Relaxed surfaces of Ti10CoSnSb4 (I422)

Miller indices refer to the conventional cell with roughly a = 10.5 Å, c = 5.2 Å. A slab's termination, or an adsorbate's site, needn't be the most stable one. Unless it was free, the lattice is the bulk crystal's, which may come from another functional.

A (312) slab (5 Co, 20 Sb, 5 Sn and 50 Ti atoms, net moment 7 μB), relaxed in r2SCAN with the first 30 atoms held:
80
Lattice="7.8435 0 0 -3.4926 17.7782 0 0 0 24.5535" pbc="T T F"
Ti 3.485 3.76 10.546
Ti 4.505 6.886 10.482
Ti 0.761 9.457 10.511
Ti 1.739 12.649 10.546
Sb 3.922 1.065 10.861
Sb 0.77 3.997 10.901
Ti 6.427 2.264 11.047
Ti 3.59 10.087 11.454
Ti 3.766 15.121 11.507
Co 0 0 11.572
Sn -1.746 8.889 11.572
Ti -1.203 11.612 11.735
Ti -1.027 16.646 11.787
Ti -0.288 6.56 11.998
Sb 5.327 4.892 12.242
Sb 2.175 7.824 12.282
Ti 1.886 17.145 12.534
Ti 1.634 1.938 12.563
Ti 2.612 5.129 12.598
Ti 0.866 14.018 12.598
Sb 1.302 11.323 12.913
Sb -1.849 14.255 12.953
Ti 3.808 12.522 13.099
Ti 4.463 2.567 13.506
Sn 6.97 1.369 13.624
Ti 4.639 7.601 13.559
Co 5.224 10.258 13.624
Ti -0.33 4.092 13.787
Ti -0.154 9.126 13.839
Ti -2.908 16.818 14.05
Sn 0.099 6.098 7.306
Ti -2.413 12.568 7.588
Co -1.569 14.752 7.745
Ti 0.703 14.035 7.817
Ti 5.478 7.295 7.884
Ti 0.316 8.779 7.953
Sb 6.956 2.137 8.113
Sb 3.847 5.083 8.134
Ti 1.443 3.708 8.154
Ti 2.822 11.525 8.305
Ti 4.228 2.251 8.441
Ti 3.481 14.352 8.561
Ti -0.066 17.04 8.556
Sb 3.062 8.767 8.737
Sb -0.011 11.509 8.699
Ti 5.568 9.944 9.126
Ti 6.396 4.772 9.311
Sn -2.665 16.468 9.355
Co -0.842 7.449 9.53
Ti 2.73 17.665 9.57
Ti 1.39 1.391 9.733
Ti 1.639 6.394 9.699
Ti -1.147 14.093 9.981
Sb 4.45 12.446 10.294
Sb 1.32 15.366 10.267
Sb 2.724 15.128 14.227
Sb 3.057 0.312 14.309
Ti 1.774 6.521 14.647
Ti -1.026 12.233 14.637
Ti -0.026 15.421 14.73
Ti 2.755 9.672 14.775
Sb -0.947 6.704 15.027
Sb 2.135 3.754 15.074
Ti 4.655 4.991 15.101
Ti 1.713 12.88 15.457
Co 6.05 2.777 15.577
Ti 2.047 17.733 15.574
Ti 5.696 9.362 15.707
Ti -2.839 14.478 15.746
Ti 0.566 1.57 15.912
Sn 4.279 11.771 15.886
Ti 4.045 2.137 16.414
Sb 3.697 7.466 16.414
Sb 0.373 10.559 16.398
Ti -0.438 4.306 16.458
Ti 0.989 8.004 16.536
Ti -0.772 16.893 16.789
Ti 1.936 15.376 16.937
Sb -0.45 14.001 17.103
Sb 4.311 16.923 17.121
